Relaxed surfaces of Ba2SnTe3 (C2/c)

Miller indices refer to the conventional cell with roughly a = 15.4 Å, b = 7.0 Å, c = 9.7 Å, beta = 108.4°. A slab's termination, or an adsorbate's site, needn't be the most stable one. Unless it was free, the lattice is the bulk crystal's, which may come from another functional.

A (010) slab (12 Ba, 6 Sn and 18 Te atoms), relaxed in r2SCAN+rVV10:
36
Lattice="9.6251 0 0 -4.8112 14.4776 0 0 0 23.3298" pbc="T T F"
Te 2.406 5.026 8.237
Te 7.22 5.025 8.237
Te -2.404 9.452 8.237
Te 2.406 9.453 8.237
Te 2.406 0 8.338
Ba 0.003 2.481 8.263
Ba 4.81 2.481 8.263
Ba -0.001 11.996 8.263
Ba 4.816 11.996 8.263
Te 7.219 0 8.36
Sn 0.001 7.239 8.587
Sn 4.813 7.239 8.585
Sn 2.406 0 11.675
Sn 7.219 0 11.655
Te 0 2.223 11.665
Te 4.813 2.223 11.664
Ba 2.407 4.749 11.665
Ba 7.219 4.749 11.665
Te 0.001 7.239 11.666
Te 4.813 7.239 11.664
Ba -2.405 9.728 11.665
Ba 2.407 9.728 11.665
Te 0.001 12.254 11.665
Te 4.814 12.254 11.664
Sn 0.001 7.239 14.745
Sn 4.813 7.239 14.743
Te 2.406 0 14.969
Te 7.219 0 14.992
Ba -0.002 2.481 15.067
Ba 4.815 2.481 15.067
Te 2.408 5.025 15.093
Te 7.218 5.026 15.093
Te -2.406 9.453 15.093
Te 2.408 9.452 15.093
Ba 0.004 11.996 15.067
Ba 4.811 11.996 15.067

A (010) slab with O added as an adsorbate (12 Ba, 1 O, 6 Sn and 18 Te atoms), relaxed in r2SCAN+rVV10 with the first 24 atoms held:
37
Lattice="9.6251 0 0 -4.8112 14.4776 0 0 0 23.3298" pbc="T T F"
Ba 0.003 2.481 7.013
Ba 4.81 2.481 7.013
Te 2.406 5.026 6.987
Te 7.22 5.025 6.987
Te -2.404 9.452 6.987
Te 2.406 9.453 6.987
Ba -0.001 11.996 7.013
Ba 4.816 11.996 7.013
Te 2.406 0 7.088
Te 7.219 0 7.11
Sn 0.001 7.239 7.337
Sn 4.813 7.239 7.335
Sn 2.406 0 10.425
Sn 7.219 0 10.405
Te 0 2.223 10.415
Te 4.813 2.223 10.414
Ba 2.407 4.749 10.415
Ba 7.219 4.749 10.415
Te 0.001 7.239 10.416
Te 4.813 7.239 10.414
Ba -2.405 9.728 10.415
Ba 2.407 9.728 10.415
Te 0.001 12.254 10.415
Te 4.814 12.254 10.414
O 2.35 3.698 12.904
Sn 5.242 7.236 13.474
Sn 0.015 7.636 13.472
Te 7.21 0.168 13.689
Ba 0.156 2.645 13.748
Ba 4.581 2.604 13.743
Te 7.15 5.049 13.844
Ba 4.715 12.114 13.803
Ba 0.013 12.193 13.81
Te -2.483 14.47 13.782
Te -2.361 9.614 13.862
Te 2.268 9.56 13.892
Te 2.497 5.431 13.952

A (010) slab with O added as an adsorbate (12 Ba, 1 O, 6 Sn and 18 Te atoms), relaxed in r2SCAN+rVV10 with the first 24 atoms held:
37
Lattice="9.6251 0 0 -4.8112 14.4776 0 0 0 23.3298" pbc="T T F"
Ba 0.003 2.481 7.013
Ba 4.81 2.481 7.013
Te 2.406 5.026 6.987
Te 7.22 5.025 6.987
Te -2.404 9.452 6.987
Te 2.406 9.453 6.987
Ba -0.001 11.996 7.013
Ba 4.816 11.996 7.013
Te 2.406 0 7.088
Te 7.219 0 7.11
Sn 0.001 7.239 7.337
Sn 4.813 7.239 7.335
Sn 2.406 0 10.425
Sn 7.219 0 10.405
Te 0 2.223 10.415
Te 4.813 2.223 10.414
Ba 2.407 4.749 10.415
Ba 7.219 4.749 10.415
Te 0.001 7.239 10.416
Te 4.813 7.239 10.414
Ba -2.405 9.728 10.415
Ba 2.407 9.728 10.415
Te 0.001 12.254 10.415
Te 4.814 12.254 10.414
O 7.221 3.694 12.918
Sn 0.208 7.431 13.457
Sn 4.566 7.41 13.456
Te 2.407 0.168 13.675
Ba -0.188 2.626 13.747
Ba 5.004 2.625 13.746
Te 2.407 5.138 13.838
Ba -0.064 12.134 13.811
Ba 4.885 12.13 13.81
Te 2.412 14.465 13.802
Te 7.216 5.452 13.932
Te -2.394 9.509 13.878
Te 2.407 9.61 13.863

A (010) slab with S added as an adsorbate (12 Ba, 1 S, 6 Sn and 18 Te atoms), relaxed in r2SCAN+rVV10 with the first 24 atoms held:
37
Lattice="9.6251 0 0 -4.8112 14.4776 0 0 0 23.3298" pbc="T T F"
Ba 0.003 2.481 7.013
Ba 4.81 2.481 7.013
Te 2.406 5.026 6.987
Te 7.22 5.025 6.987
Te -2.404 9.452 6.987
Te 2.406 9.453 6.987
Ba -0.001 11.996 7.013
Ba 4.816 11.996 7.013
Te 2.406 0 7.088
Te 7.219 0 7.11
Sn 0.001 7.239 7.337
Sn 4.813 7.239 7.335
Sn 2.406 0 10.425
Sn 7.219 0 10.405
Te 0 2.223 10.415
Te 4.813 2.223 10.414
Ba 2.407 4.749 10.415
Ba 7.219 4.749 10.415
Te 0.001 7.239 10.416
Te 4.813 7.239 10.414
Ba -2.405 9.728 10.415
Ba 2.407 9.728 10.415
Te 0.001 12.254 10.415
Te 4.814 12.254 10.414
Sn 0.21 7.107 13.504
Sn 4.592 7.113 13.503
Te 2.409 0.074 13.586
Te 2.411 14.424 13.745
Ba -0.055 2.417 13.808
Ba 4.874 2.418 13.807
Te 7.224 4.975 13.828
Te -2.403 9.276 13.839
Te 2.409 4.969 13.874
Te 2.408 9.362 13.852
Ba -0.07 11.996 13.905
Ba 4.893 11.994 13.908
S -2.397 10.918 15.602

A (010) slab with S added as an adsorbate (12 Ba, 1 S, 6 Sn and 18 Te atoms), relaxed in r2SCAN+rVV10 with the first 24 atoms held:
37
Lattice="9.6251 0 0 -4.8112 14.4776 0 0 0 23.3298" pbc="T T F"
Ba 0.003 2.481 7.013
Ba 4.81 2.481 7.013
Te 2.406 5.026 6.987
Te 7.22 5.025 6.987
Te -2.404 9.452 6.987
Te 2.406 9.453 6.987
Ba -0.001 11.996 7.013
Ba 4.816 11.996 7.013
Te 2.406 0 7.088
Te 7.219 0 7.11
Sn 0.001 7.239 7.337
Sn 4.813 7.239 7.335
Sn 2.406 0 10.425
Sn 7.219 0 10.405
Te 0 2.223 10.415
Te 4.813 2.223 10.414
Ba 2.407 4.749 10.415
Ba 7.219 4.749 10.415
Te 0.001 7.239 10.416
Te 4.813 7.239 10.414
Ba -2.405 9.728 10.415
Ba 2.407 9.728 10.415
Te 0.001 12.254 10.415
Te 4.814 12.254 10.414
Sn 4.822 6.822 13.516
Te 2.344 0.02 13.739
Te 7.138 0.039 13.77
Ba 4.741 2.435 13.83
Ba -0.073 2.499 13.809
Sn 0.347 7.635 13.765
Te 2.557 9.543 13.813
Ba 4.712 12.184 13.83
Te 7.078 4.932 13.877
Te 2.405 5.018 13.91
Te -2.7 9.496 13.949
Ba -0.056 11.973 13.887
S -0.822 9.375 15.466

A (010) slab with S added as an adsorbate (12 Ba, 1 S, 6 Sn and 18 Te atoms), relaxed in r2SCAN+rVV10 with the first 24 atoms held:
37
Lattice="9.6251 0 0 -4.8112 14.4776 0 0 0 23.3298" pbc="T T F"
Ba 0.003 2.481 7.013
Ba 4.81 2.481 7.013
Te 2.406 5.026 6.987
Te 7.22 5.025 6.987
Te -2.404 9.452 6.987
Te 2.406 9.453 6.987
Ba -0.001 11.996 7.013
Ba 4.816 11.996 7.013
Te 2.406 0 7.088
Te 7.219 0 7.11
Sn 0.001 7.239 7.337
Sn 4.813 7.239 7.335
Sn 2.406 0 10.425
Sn 7.219 0 10.405
Te 0 2.223 10.415
Te 4.813 2.223 10.414
Ba 2.407 4.749 10.415
Ba 7.219 4.749 10.415
Te 0.001 7.239 10.416
Te 4.813 7.239 10.414
Ba -2.405 9.728 10.415
Ba 2.407 9.728 10.415
Te 0.001 12.254 10.415
Te 4.814 12.254 10.414
Sn -0.077 6.818 13.526
Sn 4.739 7.64 13.52
Te -2.261 14.473 13.604
Te 2.126 14.473 13.616
Te 2.501 9.553 13.848
Ba -0.101 11.826 13.849
Ba -0.045 2.292 13.927
Ba 4.709 2.647 13.85
Te 2.195 4.946 13.863
Te 7.308 4.918 13.851
Te -2.62 9.527 13.862
Ba 4.772 12.178 13.926
S 3.518 14.474 15.614

A (010) slab (12 Ba, 6 Sn and 18 Te atoms), relaxed in r2SCAN+rVV10 with the first 24 atoms held:
36
Lattice="9.6251 0 0 -4.8112 14.4776 0 0 0 23.3298" pbc="T T F"
Ba 0.003 2.481 7.013
Ba 4.81 2.481 7.013
Te 2.406 5.026 6.987
Te 7.22 5.025 6.987
Te -2.404 9.452 6.987
Te 2.406 9.453 6.987
Ba -0.001 11.996 7.013
Ba 4.816 11.996 7.013
Te 2.406 0 7.088
Te 7.219 0 7.11
Sn 0.001 7.239 7.337
Sn 4.813 7.239 7.335
Sn 2.406 0 10.425
Sn 7.219 0 10.405
Te 0 2.223 10.415
Te 4.813 2.223 10.414
Ba 2.407 4.749 10.415
Ba 7.219 4.749 10.415
Te 0.001 7.239 10.416
Te 4.813 7.239 10.414
Ba -2.405 9.728 10.415
Ba 2.407 9.728 10.415
Te 0.001 12.254 10.415
Te 4.814 12.254 10.414
Sn -0.009 6.844 13.518
Sn 4.8 7.631 13.516
Te -2.342 14.475 13.727
Ba -0.006 2.38 13.818
Ba 4.809 2.509 13.809
Ba -0.006 11.962 13.81
Ba 4.805 12.092 13.818
Te 2.33 14.475 13.753
Te 2.281 4.942 13.859
Te 7.335 4.944 13.857
Te -2.535 9.529 13.859
Te 2.519 9.53 13.857
